Relaxed crystal structures

La12CuMg5Pt5TaO36 (P-1), relaxed in r2SCAN:
{"group": "P-1", "cell": {"a": 7.967, "b": 9.763, "c": 11.237, "alpha": 106.32, "beta": 90.59, "gamma": 114.53}, "sites": [["Cu", "1a", 0, 0, 0], ["Mg", "1b", 0, 0, 0.5], ["Mg", "2i", 0.6664, 0.3308, 0.3316], ["Mg", "2i", 0.6626, 0.3294, 0.8324], ["Ta", "1d", 0.5, 0, 0], ["Pt", "1f", 0.5, 0, 0.5], ["Pt", "2i", 0.1691, 0.3347, 0.3354], ["Pt", "2i", 0.1682, 0.3374, 0.8333], ["La", "2i", 0.0734, 0.6833, 0.436], ["La", "2i", 0.7498, 0.0196, 0.7629], ["La", "2i", 0.4072, 0.3531, 0.1028], ["La", "2i", 0.2196, 0.0123, 0.7619], ["La", "2i", 0.9081, 0.3499, 0.0971], ["La", "2i", 0.5587, 0.6776, 0.4291], ["O", "2i", 0.8512, 0.806, 0.0629], ["O", "2i", 0.5175, 0.1414, 0.3942], ["O", "2i", 0.1828, 0.4836, 0.7299], ["O", "2i", 0.1339, 0.2002, 0.4492], ["O", "2i", 0.7936, 0.5324, 0.7813], ["O", "2i", 0.4693, 0.8717, 0.1156], ["O", "2i", 0.2315, 0.9415, 0.9871], ["O", "2i", 0.89, 0.2726, 0.3187], ["O", "2i", 0.5545, 0.6085, 0.6518], ["O", "2i", 0.9682, 0.8593, 0.318], ["O", "2i", 0.6401, 0.1956, 0.6497], ["O", "2i", 0.3057, 0.5314, 0.9847], ["O", "2i", 0.1147, 0.1402, 0.1874], ["O", "2i", 0.7775, 0.4674, 0.5141], ["O", "2i", 0.448, 0.8107, 0.8521], ["O", "2i", 0.7482, 0.0023, 0.4576], ["O", "2i", 0.4157, 0.3394, 0.7909], ["O", "2i", 0.0824, 0.6681, 0.1236]]}

La12BiCuMg5Pt5O36 (P-1), relaxed in r2SCAN:
{"group": "P-1", "cell": {"a": 7.98, "b": 9.803, "c": 11.294, "alpha": 106.27, "beta": 90.67, "gamma": 114.51}, "sites": [["Cu", "1a", 0, 0, 0], ["Mg", "1b", 0, 0, 0.5], ["Mg", "2i", 0.6687, 0.3346, 0.3338], ["Mg", "2i", 0.6641, 0.3305, 0.8301], ["Bi", "1d", 0.5, 0, 0], ["Pt", "1f", 0.5, 0, 0.5], ["Pt", "2i", 0.1687, 0.3345, 0.3357], ["Pt", "2i", 0.1684, 0.337, 0.8328], ["La", "2i", 0.0746, 0.6844, 0.4377], ["La", "2i", 0.7485, 0.0191, 0.7599], ["La", "2i", 0.4065, 0.3561, 0.104], ["La", "2i", 0.2167, 0.0113, 0.7591], ["La", "2i", 0.9073, 0.3538, 0.098], ["La", "2i", 0.5593, 0.6774, 0.4299], ["O", "2i", 0.8468, 0.8054, 0.0643], ["O", "2i", 0.5185, 0.1435, 0.3963], ["O", "2i", 0.1794, 0.479, 0.728], ["O", "2i", 0.1327, 0.1989, 0.4479], ["O", "2i", 0.7956, 0.5325, 0.78], ["O", "2i", 0.4701, 0.8728, 0.1303], ["O", "2i", 0.2143, 0.9403, 0.9884], ["O", "2i", 0.8904, 0.2733, 0.3195], ["O", "2i", 0.5546, 0.6069, 0.6494], ["O", "2i", 0.968, 0.8585, 0.3184], ["O", "2i", 0.6415, 0.1973, 0.647], ["O", "2i", 0.3044, 0.5301, 0.9849], ["O", "2i", 0.1169, 0.1411, 0.189], ["O", "2i", 0.7794, 0.4702, 0.5147], ["O", "2i", 0.4408, 0.7936, 0.8469], ["O", "2i", 0.7482, 0.0021, 0.4586], ["O", "2i", 0.4163, 0.3412, 0.7893], ["O", "2i", 0.0808, 0.6672, 0.1234]]}

La12AgBiMg5Pt5O36 (P-1), relaxed in HSEsol:
{"group": "P-1", "cell": {"a": 7.961, "b": 9.789, "c": 11.23, "alpha": 106.01, "beta": 90.91, "gamma": 115.11}, "sites": [["Ag", "1a", 0, 0, 0], ["Mg", "1b", 0, 0, 0.5], ["Mg", "2i", 0.6686, 0.3318, 0.3341], ["Mg", "2i", 0.6596, 0.3305, 0.8315], ["Bi", "1d", 0.5, 0, 0], ["Pt", "1f", 0.5, 0, 0.5], ["Pt", "2i", 0.1713, 0.3374, 0.3407], ["Pt", "2i", 0.1716, 0.3412, 0.8307], ["La", "2i", 0.0745, 0.6858, 0.4382], ["La", "2i", 0.7454, 0.026, 0.7623], ["La", "2i", 0.4079, 0.3571, 0.1091], ["La", "2i", 0.2099, 0.011, 0.7566], ["La", "2i", 0.9094, 0.361, 0.1009], ["La", "2i", 0.5549, 0.6783, 0.4323], ["O", "2i", 0.8272, 0.792, 0.0681], ["O", "2i", 0.5183, 0.1416, 0.3969], ["O", "2i", 0.1783, 0.4825, 0.7281], ["O", "2i", 0.1322, 0.2061, 0.4547], ["O", "2i", 0.7927, 0.5345, 0.7787], ["O", "2i", 0.4806, 0.8755, 0.1277], ["O", "2i", 0.2226, 0.9211, 0.9889], ["O", "2i", 0.8933, 0.2723, 0.3198], ["O", "2i", 0.5536, 0.6043, 0.6433], ["O", "2i", 0.9674, 0.857, 0.3171], ["O", "2i", 0.6409, 0.1941, 0.6483], ["O", "2i", 0.3052, 0.5332, 0.9818], ["O", "2i", 0.1266, 0.1439, 0.2053], ["O", "2i", 0.7815, 0.4669, 0.5157], ["O", "2i", 0.4541, 0.803, 0.8474], ["O", "2i", 0.7453, 0.001, 0.4588], ["O", "2i", 0.4161, 0.3469, 0.7864], ["O", "2i", 0.0776, 0.6655, 0.1241]]}

La12BiMg6Pt4IrO36 (P-1), relaxed in HSEsol:
{"group": "P-1", "cell": {"a": 7.902, "b": 9.668, "c": 11.148, "alpha": 106.2, "beta": 90.78, "gamma": 114.44}, "sites": [["Mg", "1a", 0, 0, 0], ["Mg", "1b", 0, 0, 0.5], ["Mg", "2i", 0.6705, 0.3387, 0.334], ["Mg", "2i", 0.6663, 0.3302, 0.8308], ["Bi", "1d", 0.5, 0, 0], ["Ir", "1f", 0.5, 0, 0.5], ["Pt", "2i", 0.1682, 0.3327, 0.3328], ["Pt", "2i", 0.1672, 0.3343, 0.8345], ["La", "2i", 0.0797, 0.6894, 0.4391], ["La", "2i", 0.7403, 0.0144, 0.751], ["La", "2i", 0.4095, 0.3602, 0.1048], ["La", "2i", 0.2195, 0.0112, 0.7534], ["La", "2i", 0.9073, 0.3546, 0.0977], ["La", "2i", 0.5563, 0.6822, 0.4306], ["O", "2i", 0.847, 0.8087, 0.0626], ["O", "2i", 0.5289, 0.1513, 0.3967], ["O", "2i", 0.1799, 0.4754, 0.7308], ["O", "2i", 0.1354, 0.1979, 0.4444], ["O", "2i", 0.7958, 0.5342, 0.7817], ["O", "2i", 0.4701, 0.8761, 0.1269], ["O", "2i", 0.2184, 0.9387, 0.9888], ["O", "2i", 0.8929, 0.2753, 0.3202], ["O", "2i", 0.5562, 0.6069, 0.6545], ["O", "2i", 0.969, 0.8567, 0.3169], ["O", "2i", 0.645, 0.1988, 0.6518], ["O", "2i", 0.3047, 0.5274, 0.9855], ["O", "2i", 0.1135, 0.1378, 0.1858], ["O", "2i", 0.7799, 0.4755, 0.5184], ["O", "2i", 0.4389, 0.7967, 0.8515], ["O", "2i", 0.7531, 0.002, 0.4605], ["O", "2i", 0.4121, 0.3352, 0.7899], ["O", "2i", 0.0775, 0.6652, 0.1214]]}
